Relaxed structures: Fm-3m Pt(110) on Pnma CaSnO3(100)

4 cells of Pt(110) on 1 of CaSnO3(100), with [1-10] along [001]; the film is strained by +0.2% and −1.0% in the plane and +0.8% along its normal. The learned potential PET-MAD placed the film on the substrate, for up to three pairs of terminations. DFT then relaxed up to 6 Å on each side of the interface, with the rest of the substrate held and the rest of the film rigid, and the same atoms of each slab alone.

The interface (14 Ca, 42 O, 36 Pt and 14 Sn atoms), relaxed in r2SCAN+rVV10:
106
Lattice="5.5101 0 0 0 7.8854 0 0 0 44.8" pbc="T T F"
O 3.823 0.141 6.567
O 3.823 3.803 6.566
O 0.665 1.971 7.225
Ca 2.985 5.915 7.202
Sn 5.473 0.09 7.611
Ca 2.873 1.973 7.587
Sn 5.473 3.852 7.61
O 5.249 5.913 7.652
O 1.73 4.329 8.555
O 1.729 7.498 8.556
O 4.532 0.382 9.368
O 4.531 3.558 9.365
O 2.195 1.971 10.078
Ca 0.1 5.914 10.054
Sn 2.762 0.019 10.326
Sn 2.761 3.922 10.326
O 3.309 5.913 10.491
Ca 5.467 1.971 10.721
O 1.115 4.371 11.497
O 1.115 7.458 11.497
O 3.842 0.425 12.05
O 3.842 3.517 12.05
Ca 2.678 5.914 12.885
O 0.57 1.971 12.974
Sn 0 0 13.192
Sn 0 3.943 13.192
O 4.94 5.914 13.409
Ca 2.832 1.971 13.498
O 1.668 4.368 14.333
O 1.668 7.46 14.333
O 4.423 0.425 14.892
O 4.423 3.517 14.892
Ca 0.077 5.914 15.727
O 2.185 1.971 15.815
Sn 2.755 0 16.033
Sn 2.755 3.943 16.033
Ca 5.433 1.971 16.339
O 3.325 5.914 16.25
O 1.087 4.368 17.174
O 1.087 7.46 17.174
O 3.842 0.425 17.733
O 3.842 3.517 17.733
Ca 2.678 5.914 18.568
O 0.57 1.971 18.657
Sn 0 0 18.874
Sn 0 3.943 18.874
O 4.94 5.914 19.092
Ca 2.832 1.971 19.18
O 1.668 4.368 20.015
O 1.668 7.46 20.015
O 4.415 0.435 20.565
O 4.416 3.507 20.565
Ca 0.081 5.91 21.409
O 2.191 1.97 21.521
Sn 2.757 3.939 21.706
Sn 2.757 7.884 21.705
O 3.327 5.912 21.912
Ca 5.427 1.97 22.029
O 1.076 4.341 22.824
O 1.074 7.481 22.817
O 3.877 0.435 23.403
O 3.876 3.502 23.404
Ca 2.729 5.904 24.186
O 0.489 1.965 24.366
Sn 0.018 3.965 24.573
Sn 0.02 7.852 24.564
O 4.953 5.909 24.669
Ca 2.765 1.965 24.784
O 1.927 4.131 25.362
O 1.929 7.684 25.353
Pt 4.727 3.853 27.19
Pt 4.728 7.859 27.186
Pt 1.958 3.902 27.323
Pt 1.959 7.803 27.323
Pt 0.552 1.909 28.531
Pt 3.345 1.91 28.506
Pt 0.545 5.853 28.537
Pt 3.363 5.853 28.512
Pt 1.939 3.876 29.945
Pt 1.939 7.822 29.944
Pt 4.691 3.878 29.972
Pt 4.691 7.825 29.973
Pt 0.555 1.906 31.37
Pt 3.307 1.906 31.359
Pt 0.556 5.848 31.371
Pt 3.306 5.849 31.362
Pt 1.931 3.877 32.771
Pt 4.686 3.877 32.771
Pt 1.931 7.819 32.771
Pt 4.686 7.819 32.771
Pt 0.555 1.906 34.143
Pt 3.31 1.906 34.143
Pt 0.555 5.848 34.143
Pt 3.31 5.848 34.143
Pt 1.934 3.878 35.538
Pt 4.689 3.878 35.538
Pt 1.934 7.821 35.538
Pt 4.689 7.821 35.538
Pt 0.56 1.906 37.04
Pt 3.315 1.906 37.04
Pt 0.56 5.849 37.04
Pt 3.315 5.849 37.04
Pt 1.942 3.878 38.229
Pt 4.697 3.878 38.229
Pt 1.942 7.821 38.229
Pt 4.697 7.821 38.229

The slab of Pnma CaSnO3(100) alone (14 Ca, 42 O and 14 Sn atoms), relaxed in r2SCAN+rVV10:
70
Lattice="5.5101 0 0 0 7.8854 0 0 0 32" pbc="T T F"
O 3.823 0.141 6.53
O 3.823 3.803 6.529
O 0.665 1.971 7.188
Ca 2.985 5.915 7.165
Ca 2.873 1.973 7.55
Sn 5.473 0.09 7.574
Sn 5.473 3.852 7.573
O 5.249 5.913 7.615
O 1.73 4.329 8.518
O 1.729 7.498 8.519
O 4.532 0.382 9.331
O 4.531 3.558 9.328
O 2.195 1.971 10.04
Ca 0.1 5.914 10.017
Sn 2.762 0.019 10.289
Sn 2.761 3.922 10.289
O 3.309 5.913 10.454
Ca 5.467 1.971 10.684
O 1.115 4.371 11.46
O 1.115 7.458 11.46
O 3.842 0.425 12.014
O 3.842 3.517 12.014
Ca 2.678 5.914 12.848
O 0.57 1.971 12.937
Sn 0 0 13.155
Sn 0 3.943 13.155
O 4.94 5.914 13.372
Ca 2.832 1.971 13.461
O 1.668 4.368 14.296
O 1.668 7.46 14.296
O 4.423 0.425 14.855
O 4.423 3.517 14.855
Ca 0.077 5.914 15.69
O 2.185 1.971 15.778
Sn 2.755 0 15.996
Sn 2.755 3.943 15.996
O 3.325 5.914 16.213
Ca 5.433 1.971 16.302
O 1.087 4.368 17.137
O 1.087 7.46 17.137
O 3.842 0.425 17.696
O 3.842 3.517 17.696
Ca 2.678 5.914 18.531
O 0.57 1.971 18.62
Sn 0 0 18.837
Sn 0 3.943 18.837
Ca 2.832 1.971 19.143
O 4.94 5.914 19.055
O 1.668 4.368 19.978
O 1.668 7.46 19.978
O 4.394 0.427 20.532
O 4.395 3.517 20.532
Ca 0.048 5.914 21.304
O 2.206 1.972 21.537
Sn 2.75 3.964 21.704
Sn 2.75 7.864 21.704
Ca 5.409 1.971 21.974
O 3.316 5.914 21.956
O 0.976 4.319 22.657
O 0.975 7.511 22.656
O 3.786 0.387 23.472
O 3.785 3.557 23.474
O 0.261 1.971 24.375
Sn 0.043 4.029 24.413
Sn 0.044 7.799 24.412
Ca 2.649 5.913 24.461
Ca 2.534 1.971 24.84
O 4.87 5.914 24.785
O 1.686 4.08 25.46
O 1.687 7.747 25.458

The strained slab of Fm-3m Pt(110) alone (36 Pt atoms), relaxed in r2SCAN+rVV10:
36
Lattice="5.5101 0 0 0 7.8854 0 0 0 24" pbc="T T F"
Pt 1.941 3.858 6.571
Pt 4.696 3.858 6.571
Pt 1.941 7.8 6.571
Pt 4.696 7.801 6.571
Pt 0.558 1.886 7.759
Pt 3.313 1.886 7.759
Pt 0.558 5.829 7.76
Pt 3.313 5.829 7.759
Pt 1.925 3.856 9.253
Pt 4.68 3.856 9.253
Pt 1.925 7.799 9.253
Pt 4.68 7.799 9.253
Pt 0.544 1.884 10.616
Pt 3.299 1.884 10.615
Pt 0.544 5.827 10.616
Pt 3.299 5.827 10.615
Pt 1.922 3.855 12.007
Pt 4.677 3.855 12.007
Pt 1.922 7.798 12.007
Pt 4.677 7.798 12.007
Pt 0.546 1.885 13.38
Pt 3.301 1.885 13.38
Pt 0.546 5.827 13.38
Pt 3.301 5.827 13.38
Pt 1.925 3.857 14.774
Pt 4.681 3.857 14.774
Pt 1.925 7.8 14.774
Pt 4.681 7.8 14.774
Pt 0.551 1.885 16.276
Pt 3.306 1.885 16.276
Pt 0.551 5.828 16.276
Pt 3.306 5.828 16.276
Pt 1.933 3.857 17.466
Pt 4.688 3.857 17.466
Pt 1.933 7.799 17.466
Pt 4.688 7.799 17.466
